Relaxed surfaces of Y4Si3GeO14 (Pm)

Miller indices refer to the conventional cell with roughly a = 5.1 Å, b = 8.1 Å, c = 7.4 Å, beta = 108.8°. A slab's termination, or an adsorbate's site, needn't be the most stable one. Unless it was free, the lattice is the bulk crystal's, which may come from another functional.

A (001) slab (2 Ge, 28 O, 6 Si and 8 Y atoms), relaxed in r2SCAN with the first 16 atoms held:
44
Lattice="5.1036 0 0 0 8.0723 0 0 0 28.8078" pbc="T T F"
O 0.862 0 12.03
O 0.451 4.036 12.197
Y 4.593 1.978 12.629
Y 4.593 6.094 12.629
O 3.526 0 13.101
Ge 1.868 0 13.529
O 1.166 1.432 14.19
O 1.166 6.64 14.19
O 3.891 2.708 14.618
O 3.891 5.364 14.618
Si 3.288 4.036 15.313
O 1.73 4.036 15.713
Y 0.515 2.096 16.175
Y 0.515 5.976 16.175
O 4.64 0 16.561
O 4.219 4.036 16.729
O 1.361 2.65 7.803
O 1.361 5.422 7.803
Si 0.739 4.036 8.316
O 4.244 4.036 8.685
Y 2.937 2.162 9.24
Y 2.937 5.91 9.24
O 2.041 0 9.592
O 1.62 4.036 9.825
O 4.852 1.362 10.232
O 4.852 6.71 10.232
Si 0.611 0 10.366
Si 1.867 4.036 11.45
O 2.718 2.665 11.586
O 2.718 5.407 11.586
O 2.377 1.368 17.203
O 2.377 6.704 17.203
Si 3.239 0 17.341
Si 4.468 4.036 18.404
O 0.226 2.676 18.551
O 0.226 5.397 18.551
O 3.457 0 18.972
O 3.036 4.036 19.161
Y 2.164 1.884 19.523
Y 2.164 6.188 19.523
O 0.962 0 20.174
Ge 4.373 0 20.637
O 3.671 1.509 21.071
O 3.671 6.563 21.071

A (101) slab (3 Ge, 42 O, 9 Si and 12 Y atoms), relaxed in r2SCAN with the first 22 atoms held:
66
Lattice="8.0723 0 0 0 10.3051 0 0 0 25.1732" pbc="T T F"
O 1.368 6.393 11.101
O 6.705 6.393 11.101
O 1.432 0.996 11.508
O 6.64 0.996 11.508
Ge 0 1.96 11.496
Si 0 6.925 11.784
O 4.036 8.073 11.993
O 0 8.497 12.153
O 0 3.471 12.302
Y 2.096 9.479 12.53
Y 5.976 9.479 12.53
Y 1.978 4.576 12.676
Y 6.094 4.576 12.676
O 4.036 0.381 13.012
O 4.036 5.577 13.007
O 0 5.992 13.162
Si 4.036 7.141 13.388
O 2.708 2.714 13.666
O 5.364 2.714 13.666
Si 4.036 1.8 13.771
O 2.67 7.667 14.072
O 5.402 7.667 14.072
O 1.413 2.536 7.785
O 6.659 2.536 7.785
O 1.452 7.47 8.045
O 6.62 7.47 8.045
Ge 0 8.297 8.238
Si 0 3.11 8.286
O 4.036 4.499 8.583
O 0 9.974 8.615
O 0 4.703 8.656
Y 2.138 5.662 9.107
Y 5.935 5.662 9.107
Y 1.94 0.966 9.272
Y 6.133 0.966 9.272
O 4.036 1.858 9.453
O 4.036 6.977 9.561
O 0 2.212 9.754
Si 4.036 3.452 9.841
O 2.709 9.313 10.199
O 5.364 9.313 10.199
Si 4.036 8.392 10.307
O 2.668 3.855 10.651
O 5.404 3.855 10.651
O 1.368 10.185 14.568
O 6.704 10.185 14.568
O 1.419 4.681 14.992
O 6.653 4.681 14.992
Ge 0 5.671 14.961
Si 0 0.287 15.375
O 4.036 1.507 15.394
O 0 1.894 15.723
O 0 7.18 15.757
Y 2.111 2.755 15.887
Y 5.962 2.755 15.887
Y 1.929 8.411 16.102
Y 6.144 8.411 16.102
O 4.036 4.154 16.551
O 4.036 9.355 16.556
O 0 9.578 16.653
Si 4.036 5.724 16.84
Si 4.036 0.646 16.898
O 2.694 6.517 16.985
O 5.378 6.517 16.985
O 2.629 1.219 17.399
O 5.443 1.219 17.399

A (011) slab (2 Ge, 28 O, 6 Si and 8 Y atoms), relaxed in r2SCAN with the first 16 atoms held:
44
Lattice="5.1036 0 0 -2.4884 10.6639 0 0 0 26.0036" pbc="T T F"
Ge -0.62 10.1 11.033
O 0.222 6.797 11.294
Y 2.104 8.014 11.645
Y 0.515 2.751 11.667
Si -0.628 5.666 12.074
O -1.323 9.448 12.469
O 3.066 6.174 12.662
O 2.379 2.875 12.925
O 0.222 4.729 13.079
O 4.64 1.417 13.329
O 1.403 8.761 13.628
Si 3.232 1.934 13.928
Y 2.104 4.899 14.334
Y -1.974 10.242 14.406
O 2.379 0.805 14.712
Si 0.8 8.21 15.021
O 2.438 9.351 7.764
O -0.631 7.426 8.103
O 3.884 4.429 8.367
Si 3.147 8.145 8.576
Y 0.37 5.814 9.104
Y 4.642 0.274 9.184
O 2.159 7.121 9.387
Si 3.291 3.728 9.662
O 3.913 2.23 9.918
O 1.716 3.906 9.999
O -1.598 9.093 9.967
O 1.204 0.957 10.522
O 1.059 9.896 10.759
O -0.906 4.547 10.871
O 3.491 3.037 15.139
O -0.773 8.415 15.289
O 1.386 6.753 15.424
O 1.696 9.16 16.035
O 1.033 3.717 16.061
O 3.751 5.464 16.081
Ge -0.643 3.9 16.449
O 0.396 0.509 16.626
Y 3.094 7.402 16.786
Y 2.235 1.766 16.892
Si 2.046 10.126 17.437
O 3.766 3.123 17.796
O 3.187 0.133 17.903
O 2.782 8.942 18.245

A (12-1) slab (4 Ge, 56 O, 12 Si and 16 Y atoms), relaxed in r2SCAN with the first 40 atoms held:
88
Lattice="7.4428 0 0 -3.5865 12.5095 0 0 0 28.2149" pbc="T T F"
O 3.753 5.343 11.847
O 0.051 5.372 11.823
O 1.948 11.259 12.133
O 3.958 2.677 12.312
O -0.214 2.676 12.362
Ge 3.704 10.942 12.401
Si 0.321 10.992 12.358
Y 0.056 7.617 12.466
Y 1.85 1.463 12.585
Y 5.613 1.168 12.679
Y 3.819 7.475 12.74
O 0.22 0.036 12.921
Si 3.52 4.126 12.875
Si 0.225 4.15 12.855
O -0.114 12.447 12.921
O 1.877 3.864 13.096
O 0.074 9.773 13.388
O 3.886 9.641 13.5
O -1.573 7.047 13.817
O 1.679 7.031 13.914
O -0.214 4.389 14.391
O 3.958 4.439 14.398
O 1.845 1.722 14.906
O 5.546 1.693 14.931
O 3.741 7.609 15.217
Si 2.114 7.342 15.442
O -2.008 11.535 15.446
O 2.165 11.536 15.395
Y 1.85 3.967 15.549
Ge -1.945 7.292 15.485
Y 0.056 10.322 15.668
Y 5.613 3.824 15.824
Y 3.819 10.028 15.763
Si 2.018 0.5 15.938
Si 5.313 0.476 15.959
O 1.679 8.796 16.004
O -1.573 8.895 16.004
O 3.67 0.214 16.18
O 1.868 6.123 16.472
O 5.68 5.991 16.583
O 5.452 0.301 8.133
O 1.648 0.68 8.149
O 3.635 2.444 8.921
O -1.776 9.12 8.875
O 1.971 9.107 8.981
Ge 5.302 1.765 9.076
Si 2.096 1.822 9.187
O 5.878 3.47 9.172
O 2.154 6.233 9.261
O 5.393 6.271 9.258
O 1.456 3.334 9.435
Y -1.73 11.305 9.385
Y 3.797 4.732 9.616
Y 0.02 4.976 9.608
Si -1.586 7.799 9.737
Y 1.985 11.207 9.684
Si 1.72 7.752 9.774
O 0.064 7.427 9.938
O 2.105 0.904 10.541
O 5.576 0.906 10.57
O 4.027 10.859 10.665
O -0.073 10.768 10.777
O -1.996 7.958 11.313
O 2.12 7.927 11.353
O 3.557 3.551 16.936
O 0.205 3.513 16.97
O 1.627 0.612 17.539
O 5.706 0.686 17.544
O 0.222 10.546 17.753
O 3.581 10.508 17.816
Si 3.886 3.72 18.534
O 5.526 4.088 18.483
Y 3.627 0.218 18.637
Ge -0.159 3.658 18.684
Y 1.845 6.805 18.678
Y -1.857 6.525 18.785
Y 7.402 0.107 18.889
O 3.395 5.231 19.031
O 3.984 8.087 19.005
O -0.408 8.203 19.066
O 0.224 5.348 19.164
Si 3.405 9.644 19.193
Si 0.262 9.723 19.157
O 3.605 2.343 19.29
O 1.821 9.122 19.374
O 0.032 2.216 19.574
O -0.08 11.002 20.092
O 3.785 10.811 20.226

A (010) slab (4 Ge, 56 O, 12 Si and 16 Y atoms), relaxed in r2SCAN:
88
Lattice="5.1036 0 0 0.1267 13.9364 0 0 0 31.4446" pbc="T T F"
O 1.085 11.555 7.66
O 3.615 12.982 7.667
Ge 1.984 13.028 7.906
O 2.379 9.147 8.046
Si 1.46 10.246 8.637
O 3.71 6.141 8.734
O 0.771 0.004 8.81
O 2.274 2.93 9.134
O 5.134 9.972 9.306
Y 3.675 8.022 9.402
Y 2.2 5.01 9.631
Y 4.535 12.242 9.642
Y 0.661 2.001 9.898
O 2.37 11.117 9.891
O 1.498 7.201 10.233
O 3.618 0.094 10.516
O 0.191 4.172 10.48
Si 1.87 10.934 11.507
Si 0.908 7.833 11.588
O 4.413 8.079 11.603
O 0.546 11.832 11.615
O 1.682 9.324 11.711
Si 3.206 0.947 11.819
O 1.653 1.381 11.822
O 4.168 2.325 11.771
Si 4.421 3.99 11.805
O 3.008 4.75 11.788
O 3 11.222 12.596
O 1.499 7.152 12.929
O 3.828 0.296 13.157
O 0.143 4.129 13.195
Y 3.201 8.707 13.469
Y 4.693 12.222 13.686
Y 0.43 1.818 13.763
Y 2.074 5.192 13.797
O 4.952 9.853 14.239
O 3.786 6.775 14.318
O 1.272 13.736 14.255
O 2.352 2.79 14.477
O 2.125 9.155 15.552
Si 0.715 9.942 15.605
O 0.968 11.585 15.653
O 3.624 12.629 15.67
Ge 1.974 13.081 15.687
Si 3.204 2.974 15.84
O 3.457 4.617 15.791
O 1.009 5.661 15.775
Ge 4.462 6.113 15.758
O 4.613 2.187 15.893
O 4.967 9.758 16.968
O 1.297 13.744 17.126
O 2.336 2.884 17.206
O 3.76 6.768 17.19
Y 4.689 12.16 17.647
Y 3.045 8.786 17.681
Y 2.078 5.253 17.759
Y 0.586 1.739 17.976
O 2.758 11.097 18.25
O 1.339 7.264 18.287
O 3.988 0.184 18.515
O 0.385 4.254 18.849
Si 0.718 7.915 19.626
O 4.268 8.349 19.622
Si 1.933 10.959 19.64
O 4.17 2.355 19.734
O 1.68 9.293 19.674
O 0.519 11.718 19.657
O 1.798 1.111 19.841
O 3.034 4.864 19.83
Si 3.396 0.865 19.856
Si 4.358 3.966 19.938
O 1.13 7.062 20.929
O 2.806 11.14 20.964
O 3.987 0.233 21.212
Y 3.276 8.969 21.547
O 4.858 4.149 21.554
Y 1.919 5.274 21.802
Y 4.815 11.978 21.814
Y 1.06 1.054 22.042
O 2.518 3.004 22.138
O 4.89 9.898 22.311
O 3.386 6.972 22.634
O 1.222 13.109 22.71
Si 3.949 3.278 22.808
O 4.868 2.178 23.398
Ge 4.472 6.06 23.538
O 3.573 4.587 23.784
O 0.999 6.014 23.778
